Relaxed structures from a DFT study of SiH2N(CH3)2 adsorbed on Ni/Si-terminated NiSi(111)

They can include metastable forms and reference structures, such as a clean host or a free molecule. Learned potentials proposed many of the starting structures, and made any amorphous part.

A slab (C2H8NNi42Si49), relaxed in rev-vdW-DF2 with the first 51 atoms held:
102
Lattice="12.2077 0 0 -3.6401 9.4845 0 0 0 25" pbc="T T F"
Si 10.925 0.632 6
Si 5.643 3.794 6
Si 0.36 6.955 6
Ni 10.224 2.833 6.214
Ni 4.942 5.995 6.214
Ni -0.341 9.156 6.214
Si 5.426 0.475 6.349
Si 0.144 3.637 6.349
Si 7.069 6.798 6.349
Si 1.746 1.488 6.425
Si 8.671 4.65 6.425
Si 3.389 7.811 6.425
Ni 3.874 2.291 6.56
Ni -1.409 5.453 6.56
Ni 5.516 8.614 6.56
Si 8.455 1.331 6.774
Si 3.172 4.492 6.774
Si -2.11 7.654 6.774
Ni 6.365 2.25 7.511
Ni 1.083 5.412 7.511
Ni 8.008 8.573 7.511
Ni -0.119 1.743 7.78
Ni 6.806 4.905 7.78
Ni 1.523 8.066 7.78
Si 9.998 2.662 8.517
Si 4.716 5.824 8.517
Si -0.567 8.985 8.517
Ni 2.372 1.702 8.731
Ni 9.297 4.863 8.731
Ni 4.015 8.025 8.731
Si 6.102 0.357 8.942
Si 4.499 2.505 8.866
Si 0.82 3.518 8.942
Si -0.783 5.667 8.866
Si 7.745 6.68 8.942
Si 6.142 8.828 8.866
Ni 8.229 1.16 9.077
Ni 2.947 4.321 9.077
Ni -2.336 7.483 9.077
Si 0.603 0.2 9.291
Si 7.528 3.361 9.291
Si 2.246 6.522 9.291
Ni 10.721 1.119 10.028
Ni 5.438 4.28 10.028
Ni 0.156 7.441 10.028
Ni 4.236 0.612 10.296
Ni -1.046 3.773 10.296
Ni 5.879 6.934 10.296
Si 2.147 1.531 11.033
Si 9.072 4.692 11.033
Si 3.789 7.854 11.033
Ni 1.443 3.715 11.229
Ni 8.374 6.882 11.23
Ni 6.701 0.561 11.263
Si 8.854 1.337 11.415
Si 5.16 2.386 11.444
Si 3.579 4.508 11.414
Si -1.697 7.692 11.405
Si -0.124 5.527 11.466
Si 6.807 8.689 11.492
Ni 0.382 0.006 11.58
Ni 7.308 3.17 11.574
Ni 2.021 6.307 11.551
Si -0.318 2.225 11.794
Si 6.608 5.391 11.791
Si 1.315 8.527 11.815
Ni 9.774 3.135 12.532
Ni 4.482 6.303 12.539
Ni -0.803 9.481 12.614
Ni 3.281 2.638 12.855
Ni -2.001 5.772 12.86
Ni 4.915 8.937 12.868
Si 6.527 0.272 13.639
Ni 5.754 2.526 13.642
Si 1.26 3.439 13.621
Si 8.179 6.611 13.628
Ni 0.447 5.666 13.677
Ni 7.339 8.841 13.723
Si 0.891 0.038 13.931
Si 7.88 3.223 13.93
Si 2.572 6.392 13.899
Si 9.488 1.247 14.033
Ni -0.517 1.865 13.987
Si 4.224 4.411 14.02
Ni 6.427 5.021 13.982
Si -1.085 7.558 13.965
Ni 1.098 8.216 14.1
Si 4.19 1.02 14.249
Si -1.094 4.068 14.245
Si 5.821 7.223 14.258
N 4.009 1.028 16.187
H 1.882 0.902 16.261
Si 0.678 8.627 16.262
H 6.074 1.465 16.508
H 2.548 2.547 16.462
C 2.696 1.484 16.71
H 4.981 2.866 16.655
C 5.092 1.793 16.87
H -0.534 8.169 17.021
H 1.814 8.538 17.24
H 2.673 1.351 17.803
H 5.024 1.614 17.954

A slab (C2H8NNi42Si49), relaxed in rev-vdW-DF2 with the first 51 atoms held:
102
Lattice="12.2077 0 0 -3.6401 9.4845 0 0 0 25" pbc="T T F"
Si 10.925 0.632 6
Si 5.643 3.794 6
Si 0.36 6.955 6
Ni 10.224 2.833 6.214
Ni 4.942 5.995 6.214
Ni -0.341 9.156 6.214
Si 5.426 0.475 6.349
Si 0.144 3.637 6.349
Si 7.069 6.798 6.349
Si 1.746 1.488 6.425
Si 8.671 4.65 6.425
Si 3.389 7.811 6.425
Ni 3.874 2.291 6.56
Ni -1.409 5.453 6.56
Ni 5.516 8.614 6.56
Si 8.455 1.331 6.774
Si 3.172 4.492 6.774
Si -2.11 7.654 6.774
Ni 6.365 2.25 7.511
Ni 1.083 5.412 7.511
Ni 8.008 8.573 7.511
Ni -0.119 1.743 7.78
Ni 6.806 4.905 7.78
Ni 1.523 8.066 7.78
Si 9.998 2.662 8.517
Si 4.716 5.824 8.517
Si -0.567 8.985 8.517
Ni 2.372 1.702 8.731
Ni 9.297 4.863 8.731
Ni 4.015 8.025 8.731
Si 6.102 0.357 8.942
Si 4.499 2.505 8.866
Si 0.82 3.518 8.942
Si -0.783 5.667 8.866
Si 7.745 6.68 8.942
Si 6.142 8.828 8.866
Ni 8.229 1.16 9.077
Ni 2.947 4.321 9.077
Ni -2.336 7.483 9.077
Si 0.603 0.2 9.291
Si 7.528 3.361 9.291
Si 2.246 6.522 9.291
Ni 10.721 1.119 10.028
Ni 5.438 4.28 10.028
Ni 0.156 7.441 10.028
Ni 4.236 0.612 10.296
Ni -1.046 3.773 10.296
Ni 5.879 6.934 10.296
Si 2.147 1.531 11.033
Si 9.072 4.692 11.033
Si 3.789 7.854 11.033
Ni 6.732 0.559 11.23
Ni 8.368 6.877 11.229
Ni 1.418 3.723 11.264
Si 8.868 1.369 11.405
Si 3.571 4.498 11.415
Si -0.123 5.548 11.444
Si -1.704 7.669 11.414
Si 5.164 2.366 11.492
Si 6.801 8.689 11.466
Ni 7.307 3.168 11.58
Ni 2.025 6.331 11.574
Ni -3.262 9.469 11.551
Si -0.327 2.204 11.815
Si 6.607 5.386 11.794
Si 1.325 8.553 11.791
Ni 4.492 6.296 12.532
Ni -0.801 9.464 12.539
Ni 9.762 3.158 12.614
Ni 3.272 2.614 12.868
Ni -2.002 5.799 12.855
Ni 4.924 8.934 12.86
Si 6.537 0.287 13.628
Si 1.244 3.433 13.639
Ni 0.471 5.688 13.642
Si 8.185 6.6 13.621
Ni 5.696 2.518 13.723
Ni 7.372 8.827 13.677
Si 0.93 0.069 13.899
Si 7.816 3.2 13.93
Si 2.597 6.384 13.93
Si 9.48 1.235 13.965
Si 4.206 4.408 14.033
Ni 6.408 5.027 13.987
Si -1.059 7.572 14.02
Ni 1.144 8.182 13.982
Ni -0.545 1.893 14.1
Si -1.093 4.181 14.25
Si 5.831 7.23 14.245
Si 4.178 0.9 14.258
N -1.276 4.188 16.188
Si 11.243 2.303 16.262
H 8.805 4.057 16.259
H 0.787 4.63 16.511
H 9.466 5.704 16.462
C 9.617 4.641 16.71
H -0.309 6.029 16.657
C -0.196 4.955 16.872
H 10.031 1.844 17.021
H 0.172 2.215 17.24
H 9.592 4.507 17.802
H -0.266 4.775 17.956

A slab (C2H8NNi42Si49), relaxed in rev-vdW-DF2 with the first 51 atoms held:
102
Lattice="12.2077 0 0 -3.6401 9.4845 0 0 0 25" pbc="T T F"
Si 10.925 0.632 6
Si 5.643 3.794 6
Si 0.36 6.955 6
Ni 10.224 2.833 6.214
Ni 4.942 5.995 6.214
Ni -0.341 9.156 6.214
Si 5.426 0.475 6.349
Si 0.144 3.637 6.349
Si 7.069 6.798 6.349
Si 1.746 1.488 6.425
Si 8.671 4.65 6.425
Si 3.389 7.811 6.425
Ni 3.874 2.291 6.56
Ni -1.409 5.453 6.56
Ni 5.516 8.614 6.56
Si 8.455 1.331 6.774
Si 3.172 4.492 6.774
Si -2.11 7.654 6.774
Ni 6.365 2.25 7.511
Ni 1.083 5.412 7.511
Ni 8.008 8.573 7.511
Ni -0.119 1.743 7.78
Ni 6.806 4.905 7.78
Ni 1.523 8.066 7.78
Si 9.998 2.662 8.517
Si 4.716 5.824 8.517
Si -0.567 8.985 8.517
Ni 2.372 1.702 8.731
Ni 9.297 4.863 8.731
Ni 4.015 8.025 8.731
Si 6.102 0.357 8.942
Si 4.499 2.505 8.866
Si 0.82 3.518 8.942
Si -0.783 5.667 8.866
Si 7.745 6.68 8.942
Si 6.142 8.828 8.866
Ni 8.229 1.16 9.077
Ni 2.947 4.321 9.077
Ni -2.336 7.483 9.077
Si 0.603 0.2 9.291
Si 7.528 3.361 9.291
Si 2.246 6.522 9.291
Ni 10.721 1.119 10.028
Ni 5.438 4.28 10.028
Ni 0.156 7.441 10.028
Ni 4.236 0.612 10.296
Ni -1.046 3.773 10.296
Ni 5.879 6.934 10.296
Si 2.147 1.531 11.033
Si 9.072 4.692 11.033
Si 3.789 7.854 11.033
Ni 1.456 3.719 11.205
Ni 8.372 6.893 11.236
Ni 6.707 0.567 11.28
Si 8.856 1.33 11.416
Si 3.581 4.513 11.409
Si -1.702 7.675 11.408
Si 5.165 2.385 11.459
Si -0.104 5.524 11.476
Si 6.83 8.689 11.499
Ni 0.399 0.041 11.622
Ni 7.306 3.17 11.581
Ni 2.024 6.327 11.576
Si -0.314 2.245 11.783
Si 6.615 5.393 11.788
Si 1.328 8.54 11.76
Ni 9.757 3.126 12.522
Ni 4.499 6.304 12.538
Ni -0.814 9.451 12.605
Ni -1.992 5.735 12.824
Ni 3.284 2.613 12.857
Ni 4.942 8.923 12.87
Si 1.271 3.468 13.586
Si 8.215 6.615 13.625
Si 6.536 0.234 13.679
Ni 5.744 2.487 13.678
Ni 0.442 5.668 13.712
Ni 7.378 8.841 13.744
Ni -0.528 1.847 13.945
Si 7.875 3.189 13.932
Si 2.584 6.346 13.931
Ni 1.129 8.153 13.927
Si 9.493 1.232 14.044
Si 4.251 4.403 13.977
Ni 6.453 5.011 13.98
Si -1.084 7.497 13.974
Si -2.682 9.468 14.082
Si 4.177 0.934 14.22
Si -1.091 4.042 14.23
Si 5.855 7.217 14.257
Si 1.723 0.876 16.114
N 3.618 1 16.114
H 3.586 3.131 16.274
H 1.352 2.262 16.526
H 0.271 8.392 16.459
H 5.146 2.368 16.698
C 4.052 2.272 16.771
H 1.692 9.42 16.804
C 0.596 9.353 16.879
H -2.174 9.465 17.293
H 3.746 2.256 17.829
H 0.289 9.419 17.934

A slab (C2H8NNi42Si49), relaxed in rev-vdW-DF2 with the first 51 atoms held:
102
Lattice="12.2077 0 0 -3.6401 9.4845 0 0 0 25" pbc="T T F"
Si 10.925 0.632 6
Si 5.643 3.794 6
Si 0.36 6.955 6
Ni 10.224 2.833 6.214
Ni 4.942 5.995 6.214
Ni -0.341 9.156 6.214
Si 5.426 0.475 6.349
Si 0.144 3.637 6.349
Si 7.069 6.798 6.349
Si 1.746 1.488 6.425
Si 8.671 4.65 6.425
Si 3.389 7.811 6.425
Ni 3.874 2.291 6.56
Ni -1.409 5.453 6.56
Ni 5.516 8.614 6.56
Si 8.455 1.331 6.774
Si 3.172 4.492 6.774
Si -2.11 7.654 6.774
Ni 6.365 2.25 7.511
Ni 1.083 5.412 7.511
Ni 8.008 8.573 7.511
Ni -0.119 1.743 7.78
Ni 6.806 4.905 7.78
Ni 1.523 8.066 7.78
Si 9.998 2.662 8.517
Si 4.716 5.824 8.517
Si -0.567 8.985 8.517
Ni 2.372 1.702 8.731
Ni 9.297 4.863 8.731
Ni 4.015 8.025 8.731
Si 6.102 0.357 8.942
Si 4.499 2.505 8.866
Si 0.82 3.518 8.942
Si -0.783 5.667 8.866
Si 7.745 6.68 8.942
Si 6.142 8.828 8.866
Ni 8.229 1.16 9.077
Ni 2.947 4.321 9.077
Ni -2.336 7.483 9.077
Si 0.603 0.2 9.291
Si 7.528 3.361 9.291
Si 2.246 6.522 9.291
Ni 10.721 1.119 10.028
Ni 5.438 4.28 10.028
Ni 0.156 7.441 10.028
Ni 4.236 0.612 10.296
Ni -1.046 3.773 10.296
Ni 5.879 6.934 10.296
Si 2.147 1.531 11.033
Si 9.072 4.692 11.033
Si 3.789 7.854 11.033
Ni 6.725 0.552 11.224
Ni 8.375 6.877 11.215
Ni 1.424 3.728 11.267
Si 8.864 1.343 11.425
Si 3.572 4.506 11.41
Si -1.705 7.672 11.404
Si 5.172 2.367 11.493
Si -0.121 5.55 11.469
Si 6.809 8.682 11.488
Ni 0.375 0.005 11.575
Ni 7.309 3.166 11.581
Ni 2.01 6.334 11.635
Si -0.33 2.211 11.75
Si 6.617 5.385 11.789
Si 1.321 8.559 11.787
Ni 4.514 6.298 12.507
Ni -0.794 9.469 12.541
Ni 9.74 3.131 12.592
Ni 3.291 2.616 12.862
Ni -1.979 5.775 12.861
Ni 4.924 8.93 12.858
Si 6.551 0.321 13.624
Si 1.241 3.329 13.609
Si 8.191 6.602 13.604
Ni 5.696 2.534 13.732
Ni 7.366 8.837 13.719
Ni 0.502 5.658 13.791
Si 0.931 0.034 13.938
Ni -0.522 1.839 13.936
Si 2.662 6.427 13.949
Si 9.478 1.216 14.033
Si 7.823 3.194 13.962
Si 4.212 4.43 14.03
Ni 6.423 5.027 13.983
Si -1.059 7.583 13.969
Ni 1.167 8.191 13.976
Si -1.139 4.076 14.213
Si 4.184 0.909 14.27
Si 5.832 7.223 14.255
Si 0.536 5.258 15.984
N -1.148 4.348 16.136
H -2.215 6.196 16.072
H 9.003 4.769 16.502
H -0.365 2.423 16.593
H 1.473 4.234 16.554
C 9.984 5.251 16.633
H 10.1 2.625 16.936
C -1.124 3.119 16.973
H 0.378 6.334 17.014
H -2.051 5.466 17.699
H -0.887 3.395 18.013

A slab (C2H8NNi42Si49), relaxed in rev-vdW-DF2 with the first 51 atoms held:
102
Lattice="12.2077 0 0 -3.6401 9.4845 0 0 0 25" pbc="T T F"
Si 10.925 0.632 6
Si 5.643 3.794 6
Si 0.36 6.955 6
Ni 10.224 2.833 6.214
Ni 4.942 5.995 6.214
Ni -0.341 9.156 6.214
Si 5.426 0.475 6.349
Si 0.144 3.637 6.349
Si 7.069 6.798 6.349
Si 1.746 1.488 6.425
Si 8.671 4.65 6.425
Si 3.389 7.811 6.425
Ni 3.874 2.291 6.56
Ni -1.409 5.453 6.56
Ni 5.516 8.614 6.56
Si 8.455 1.331 6.774
Si 3.172 4.492 6.774
Si -2.11 7.654 6.774
Ni 6.365 2.25 7.511
Ni 1.083 5.412 7.511
Ni 8.008 8.573 7.511
Ni -0.119 1.743 7.78
Ni 6.806 4.905 7.78
Ni 1.523 8.066 7.78
Si 9.998 2.662 8.517
Si 4.716 5.824 8.517
Si -0.567 8.985 8.517
Ni 2.372 1.702 8.731
Ni 9.297 4.863 8.731
Ni 4.015 8.025 8.731
Si 6.102 0.357 8.942
Si 4.499 2.505 8.866
Si 0.82 3.518 8.942
Si -0.783 5.667 8.866
Si 7.745 6.68 8.942
Si 6.142 8.828 8.866
Ni 8.229 1.16 9.077
Ni 2.947 4.321 9.077
Ni -2.336 7.483 9.077
Si 0.603 0.2 9.291
Si 7.528 3.361 9.291
Si 2.246 6.522 9.291
Ni 10.721 1.119 10.028
Ni 5.438 4.28 10.028
Ni 0.156 7.441 10.028
Ni 4.236 0.612 10.296
Ni -1.046 3.773 10.296
Ni 5.879 6.934 10.296
Si 2.147 1.531 11.033
Si 9.072 4.692 11.033
Si 3.789 7.854 11.033
Ni 6.724 0.555 11.229
Ni 1.437 3.741 11.247
Ni 8.359 6.875 11.232
Si 8.85 1.345 11.408
Si 3.584 4.509 11.419
Si -1.713 7.657 11.413
Si 5.168 2.363 11.496
Ni 7.297 3.16 11.545
Si -0.114 5.547 11.473
Si 6.798 8.691 11.47
Ni 0.386 0.006 11.581
Ni 2.021 6.331 11.591
Si -0.28 2.223 11.721
Si 6.589 5.379 11.799
Si 1.335 8.55 11.793
Ni -0.774 9.444 12.522
Ni 9.743 3.104 12.601
Ni 4.474 6.31 12.556
Ni 3.294 2.606 12.862
Ni -1.996 5.755 12.855
Ni 4.936 8.976 12.908
Si 6.557 0.308 13.644
Si 1.278 3.434 13.645
Si 8.184 6.569 13.614
Ni 5.727 2.53 13.727
Ni 0.424 5.641 13.728
Ni 7.411 8.803 13.667
Si 7.817 3.364 13.84
Ni -0.394 1.781 13.869
Si 4.189 4.398 14.039
Ni 6.359 5.079 14.004
Si 2.561 6.341 13.954
Si -1.034 7.535 14.011
Ni 1.161 8.169 13.981
Si -2.657 9.43 13.954
Si 9.599 1.206 14.061
Si 4.198 0.891 14.248
Si -1.105 4.008 14.203
Si 5.837 7.275 14.24
N 10.585 3.789 16.089
H 8.838 5.018 16.052
Si 9.618 2.145 16.216
H -1.847 5.873 16.46
H 0.238 2.852 16.571
C 9.785 4.945 16.602
H 0.216 4.634 16.757
H 8.366 2.587 16.914
C -0.363 3.709 16.902
H 10.428 1.389 17.227
H 9.576 4.802 17.673
H -0.621 3.593 17.965
